Relaxed structures: Pnnm Pd2B(010) on Pm-3m Ti3AlC(100)

6 cells of Pd2B(010) on 5 of Ti3AlC(100), with [001] along [012]; the film is strained by −1.0% and −1.1% in the plane and +1.7% along its normal. The learned potential PET-MAD placed the film on the substrate, for up to three pairs of terminations. DFT then relaxed up to 6 Å on each side of the interface, with the rest of the substrate held and the rest of the film rigid, and the same atoms of each slab alone.

The interface (15 Al, 30 B, 15 C, 60 Pd and 45 Ti atoms), relaxed in r2SCAN+rVV10:
165
Lattice="4.163 8.326 0 -8.326 4.163 0 0 0 38.4" pbc="T T F"
C -2.082 2.08 7.416
C -6.245 6.243 7.416
C -2.082 6.243 7.416
C 2.081 6.243 7.416
C -2.082 10.406 7.416
Ti -4.163 2.081 7.703
Ti 0 2.081 7.703
Ti -6.246 4.161 7.703
Ti -2.083 4.161 7.703
Ti 2.08 4.161 7.703
Ti -4.163 6.244 7.703
Ti -0.001 6.244 7.703
Ti -2.083 8.324 7.703
Ti 2.08 8.324 7.703
Ti -4.163 10.407 7.703
Al -0.002 0.001 9.602
Ti -2.083 2.081 9.633
Al -4.164 4.164 9.602
Al -0.001 4.164 9.602
Ti -6.246 6.244 9.633
Ti -2.083 6.244 9.633
Ti 2.08 6.244 9.633
Al -4.164 8.327 9.602
Al -0.001 8.327 9.602
Ti -2.083 10.407 9.633
C -2.085 2.08 11.688
Ti -0.004 2.078 11.698
Ti -6.243 4.162 11.7
Ti -2.08 4.162 11.7
C -6.248 6.243 11.688
Ti -4.167 6.241 11.698
C -2.085 6.243 11.688
Ti -0.004 6.241 11.698
C 2.078 6.243 11.688
Ti -6.243 8.325 11.7
Ti -2.08 8.325 11.7
Ti 2.083 8.325 11.7
Ti -4.167 10.404 11.698
C -2.085 10.406 11.688
Ti -0.004 10.404 11.698
Al -4.179 4.157 13.727
Al -0.009 4.157 13.74
Ti -6.271 6.202 13.743
Ti -2.07 2 13.771
Ti -2.078 6.292 13.771
Ti 2.114 6.312 13.794
Al -4.15 8.349 13.763
Al 0.006 8.333 13.764
Ti -2.11 10.413 13.79
Al -4.162 12.467 13.775
Ti -2.136 4.167 15.686
Ti 2.083 4.173 15.695
Ti -0.02 1.993 15.842
Ti -4.159 2.13 15.787
C -6.258 6.242 15.786
Ti -4.159 6.234 15.755
Ti 0.009 6.241 15.777
C -2.086 2.07 15.856
Ti -6.22 4.178 15.893
C 2.091 6.249 15.903
C -2.085 6.254 15.875
Ti -1.985 8.324 15.908
C -2.072 10.416 15.879
Ti 2.015 8.32 16.02
Ti -4.144 10.49 16.013
Al -0.049 4.125 17.463
Al -4.207 8.268 17.549
Al -4.143 4.288 17.805
Ti -6.255 6.473 17.797
Ti -2.268 2.348 17.9
Al -0.016 8.226 17.904
Ti -1.837 10.476 17.929
Ti -2.012 6.005 17.966
Ti 2.134 5.993 17.999
Al 4.112 8.295 18.05
B -4.021 10.207 18.497
Pd 0.002 2.421 19.221
Pd -6.168 4.297 19.226
Pd -2.289 8.368 19.155
Pd -4.308 6.537 19.352
Pd 1.923 8.551 19.35
Pd 0.124 5.461 19.474
B -1.68 4.022 19.613
B -4.433 9.074 19.722
B -0.623 7.331 20.09
B -2.066 2.361 20.216
B -6.27 6.284 20.259
Pd -3.678 3.651 20.491
Pd -6.143 8.276 20.73
Pd -4.681 10.975 20.652
Pd -0.388 9.246 20.849
Pd -2.068 6.024 20.925
Pd -7.656 5.175 21.291
Pd -0.658 3.711 21.7
Pd -3.425 8.558 21.675
Pd 0.759 6.709 21.754
Pd -2.06 11.301 21.776
Pd -2.048 1.143 21.947
Pd -4.943 5.825 21.915
B 2.565 7.412 22.419
B -4.515 3.876 22.499
B 1.036 4.746 22.493
B -1.705 9.432 22.519
B -3.145 6.683 22.612
B -0.32 1.923 22.811
Pd -5.518 9.681 23.333
Pd -2.798 4.744 23.392
Pd -1.412 7.565 23.396
Pd 1.386 2.862 23.462
Pd -0.042 10.366 23.468
Pd 4.096 8.249 23.559
Pd -0.029 5.183 24.296
Pd 1.366 7.932 24.317
Pd -2.783 9.989 24.343
Pd -5.571 4.46 24.353
Pd -4.148 7.239 24.388
Pd -1.362 2.387 24.501
B -1.713 4.277 25.194
B -5.876 6.359 25.194
B -0.326 7.053 25.194
B -4.489 9.134 25.194
B 1.062 9.828 25.194
B -3.101 11.909 25.194
Pd -3.443 3.408 26.011
Pd -7.606 5.489 26.011
Pd -2.055 6.183 26.011
Pd -6.218 8.265 26.011
Pd -0.667 8.958 26.011
Pd -4.83 11.04 26.011
Pd -0.663 3.752 26.977
Pd -4.826 5.833 26.977
Pd 0.725 6.527 26.977
Pd -3.438 8.608 26.977
Pd 2.113 9.302 26.977
Pd -2.05 11.384 26.977
B -0.333 1.851 27.803
B -4.496 3.933 27.803
B 1.055 4.626 27.803
B -3.108 6.708 27.803
B 2.442 7.402 27.803
B -1.721 9.483 27.803
Pd -2.743 4.792 28.562
Pd -6.906 6.873 28.562
Pd -1.355 7.567 28.562
Pd -5.519 9.648 28.562
Pd 0.032 10.342 28.562
Pd -4.131 12.424 28.562
Pd -1.348 2.36 29.623
Pd -5.511 4.442 29.623
Pd 0.04 5.136 29.623
Pd -4.123 7.217 29.623
Pd 1.428 7.911 29.623
Pd -2.735 9.992 29.623
B -1.7 4.273 30.404
B -5.863 6.354 30.404
B -0.312 7.048 30.404
B -4.475 9.13 30.404
B 1.075 9.823 30.404
B -3.088 11.905 30.404
Pd -3.428 3.402 31.048
Pd -7.591 5.484 31.048
Pd -2.041 6.177 31.048
Pd -6.204 8.259 31.048
Pd -0.653 8.953 31.048
Pd -4.816 11.034 31.048

The strained slab of Pnnm Pd2B(010) alone (30 B and 60 Pd atoms), relaxed in r2SCAN+rVV10:
90
Lattice="4.163 8.326 0 -8.326 4.163 0 0 0 25.6" pbc="T T F"
Pd -1.385 2.367 6.996
Pd -5.548 4.448 6.996
Pd 0.002 5.142 6.996
Pd -4.161 7.224 6.996
Pd 1.39 7.918 6.996
Pd -2.773 9.999 6.996
B -1.756 4.287 7.601
B -5.919 6.369 7.601
B -0.369 7.062 7.601
B -4.532 9.144 7.601
B 1.019 9.838 7.601
B -3.144 11.919 7.601
Pd -3.47 3.409 8.406
Pd -7.633 5.491 8.406
Pd -2.082 6.185 8.406
Pd -6.245 8.266 8.406
Pd -0.694 8.96 8.406
Pd -4.857 11.041 8.406
Pd -0.692 3.755 9.416
Pd -4.855 5.837 9.416
Pd 0.696 6.53 9.416
Pd -3.467 8.612 9.416
Pd 2.083 9.306 9.416
Pd -2.08 11.387 9.416
B -0.348 1.849 10.21
B -4.511 3.93 10.21
B 1.039 4.624 10.21
B -3.124 6.705 10.21
B 2.427 7.399 10.21
B -1.736 9.481 10.21
Pd -2.777 4.798 11.008
Pd -6.94 6.879 11.008
Pd -1.389 7.573 11.008
Pd -5.552 9.654 11.008
Pd -0.002 10.348 11.008
Pd -4.165 12.43 11.008
Pd -1.394 2.371 11.985
Pd -5.557 4.453 11.985
Pd -0.006 5.146 11.985
Pd -4.169 7.228 11.985
Pd 1.381 7.922 11.985
Pd -2.781 10.003 11.985
B -1.732 4.275 12.789
B -5.894 6.356 12.789
B -0.344 7.05 12.789
B -4.507 9.131 12.789
B 1.044 9.825 12.789
B -3.119 11.907 12.789
Pd -3.461 3.405 13.606
Pd -7.624 5.487 13.606
Pd -2.073 6.181 13.606
Pd -6.236 8.262 13.606
Pd -0.686 8.956 13.606
Pd -4.848 11.037 13.606
Pd -0.681 3.749 14.572
Pd -4.844 5.831 14.572
Pd 0.707 6.524 14.572
Pd -3.456 8.606 14.572
Pd 2.094 9.3 14.572
Pd -2.069 11.381 14.572
B -0.351 1.849 15.398
B -4.514 3.93 15.398
B 1.036 4.624 15.398
B -3.127 6.705 15.398
B 2.424 7.399 15.398
B -1.739 9.481 15.398
Pd -2.761 4.789 16.157
Pd -6.924 6.87 16.157
Pd -1.374 7.564 16.157
Pd -5.537 9.646 16.157
Pd 0.014 10.34 16.157
Pd -4.149 12.421 16.157
Pd -1.366 2.358 17.218
Pd -5.529 4.439 17.218
Pd 0.022 5.133 17.218
Pd -4.141 7.215 17.218
Pd 1.409 7.908 17.218
Pd -2.754 9.99 17.218
B -1.718 4.27 17.999
B -5.881 6.351 17.999
B -0.331 7.045 17.999
B -4.494 9.127 17.999
B 1.057 9.821 17.999
B -3.106 11.902 17.999
Pd -3.447 3.399 18.643
Pd -7.61 5.481 18.643
Pd -2.059 6.175 18.643
Pd -6.222 8.256 18.643
Pd -0.671 8.95 18.643
Pd -4.834 11.031 18.643

The interface (15 Al, 30 B, 15 C, 60 Pd and 45 Ti atoms), relaxed in r2SCAN+rVV10:
165
Lattice="4.163 8.326 0 -8.326 4.163 0 0 0 38.4" pbc="T T F"
Ti -2.082 2.083 7.33
Ti -6.245 6.246 7.33
Ti -2.082 6.246 7.33
Ti 2.081 6.246 7.33
Ti -2.082 10.409 7.33
Al -8.323 4.165 7.413
Al -4.16 4.165 7.413
Al 0.003 4.165 7.413
Al -4.16 8.328 7.413
Al 0.003 8.328 7.413
C -2.081 2.081 9.344
C -6.244 6.244 9.344
C -2.081 6.244 9.344
C 2.082 6.244 9.344
C -2.081 10.407 9.344
Ti -4.163 2.081 9.353
Ti 0 2.081 9.353
Ti -6.241 4.162 9.355
Ti -2.078 4.162 9.355
Ti -4.163 6.244 9.353
Ti 0 6.244 9.353
Ti -6.241 8.325 9.355
Ti -2.078 8.325 9.355
Ti 2.085 8.325 9.355
Ti -4.163 10.407 9.353
Al 0.001 0.003 11.427
Ti -2.079 2.082 11.42
Al -4.162 4.166 11.427
Al 0.001 4.166 11.427
Ti -6.241 6.245 11.42
Ti -2.079 6.245 11.42
Ti 2.084 6.245 11.42
Al -4.162 8.329 11.427
Al 0.001 8.329 11.427
Ti -2.079 10.408 11.42
Ti -2.075 4.17 13.446
Ti 2.065 4.161 13.434
Ti 0.003 6.203 13.441
Ti -4.155 2.126 13.465
C -2.077 2.081 13.504
Ti 0.002 2.116 13.451
Ti -6.256 4.168 13.516
C -6.234 6.242 13.506
C -2.079 6.248 13.52
C 2.089 6.248 13.505
Ti -2.034 8.324 13.474
Ti 2.083 8.326 13.549
Ti -4.157 10.361 13.509
C -2.077 10.411 13.499
Ti -4.153 6.267 13.568
Al -8.302 4.169 15.528
Al -0.013 8.326 15.521
Ti -2.082 2.171 15.566
Al -4.144 4.164 15.578
Al -0.01 4.157 15.587
Ti 1.998 6.128 15.564
Ti -1.94 6.206 15.61
Ti -6.33 6.355 15.585
Al -4.136 8.333 15.557
Ti -2.009 10.381 15.572
Ti 2.055 8.303 17.448
Ti -4.111 6.276 17.457
C -2.058 2.089 17.591
C 2.055 6.187 17.591
C -6.199 6.322 17.634
C -2.024 10.417 17.585
Ti -6.392 4.22 17.682
C -2.034 6.216 17.68
Ti -4.168 10.34 17.697
Ti 0.048 2.102 17.852
Ti -1.838 8.354 17.858
Ti -4.119 2.132 17.986
Ti -2.076 4.133 17.983
Ti 0.007 6.234 18.04
Ti 2.091 4.188 18.05
B 4.085 8.313 18.806
B -5.708 6.209 19.094
B 0.201 8.376 19.092
B -2.376 6.357 19.176
Pd -4.445 4.401 19.387
Pd -3.946 8.011 19.446
Pd -1.809 1.403 19.584
Pd -0.05 4.131 19.553
Pd 2.138 6.886 19.576
Pd -2.396 10.74 19.607
B -2.846 3.113 20.269
B -4.349 10.088 20.299
Pd -1.244 7.527 20.581
Pd -6.984 6.214 20.752
Pd -2.371 5.023 20.897
Pd -0.075 10.036 20.874
Pd -5.895 8.818 21.022
Pd -4.177 12.162 21.005
Pd -5.598 4.126 21.882
Pd -4.23 6.881 21.936
Pd -1.383 2.44 21.961
Pd 1.355 7.838 21.952
Pd -3 9.604 21.954
Pd -0.016 5.086 22.103
B 0.514 3.104 22.452
B -2.379 7.697 22.467
B -3.856 4.981 22.61
B 1.782 5.908 22.618
B 3.068 8.755 22.634
B -1.177 10.554 22.607
Pd -3.564 3.116 23.477
Pd -7.646 5.368 23.462
Pd -0.796 8.677 23.472
Pd -4.899 10.938 23.518
Pd -2.182 5.926 23.558
Pd -6.272 8.117 23.589
Pd -4.901 5.591 24.427
Pd -3.51 8.382 24.425
Pd -2.127 11.156 24.427
Pd -0.706 3.542 24.464
Pd 0.702 6.342 24.493
Pd 2.063 9.106 24.468
B -2.433 2.659 25.258
B -6.596 4.74 25.258
B -1.045 5.434 25.258
B -5.208 7.515 25.258
B 0.342 8.209 25.258
B -3.821 10.291 25.258
Pd -2.775 4.565 26.074
Pd -6.938 6.646 26.074
Pd -1.387 7.34 26.074
Pd -5.55 9.421 26.074
Pd 0.001 10.115 26.074
Pd -4.162 12.197 26.074
Pd -1.382 2.133 27.04
Pd -5.545 4.215 27.04
Pd 0.005 4.909 27.04
Pd -4.158 6.99 27.04
Pd 1.393 7.684 27.04
Pd -2.77 9.765 27.04
B 0.335 3.008 27.866
B -3.828 5.09 27.866
B 1.723 5.783 27.866
B -2.44 7.865 27.866
B 3.11 8.559 27.866
B -1.053 10.64 27.866
Pd -3.463 3.173 28.626
Pd -7.626 5.255 28.626
Pd -2.075 5.948 28.626
Pd -6.238 8.03 28.626
Pd -0.688 8.724 28.626
Pd -4.851 10.805 28.626
Pd -0.68 3.517 29.687
Pd -4.843 5.599 29.687
Pd 0.708 6.292 29.687
Pd -3.455 8.374 29.687
Pd 2.096 9.068 29.687
Pd -2.067 11.149 29.687
B -2.42 2.654 30.467
B -6.583 4.736 30.467
B -1.032 5.429 30.467
B -5.195 7.511 30.467
B 0.356 8.205 30.467
B -3.807 10.286 30.467
Pd -2.76 4.559 31.111
Pd -6.923 6.64 31.111
Pd -1.373 7.334 31.111
Pd -5.536 9.416 31.111
Pd 0.015 10.11 31.111
Pd -4.148 12.191 31.111
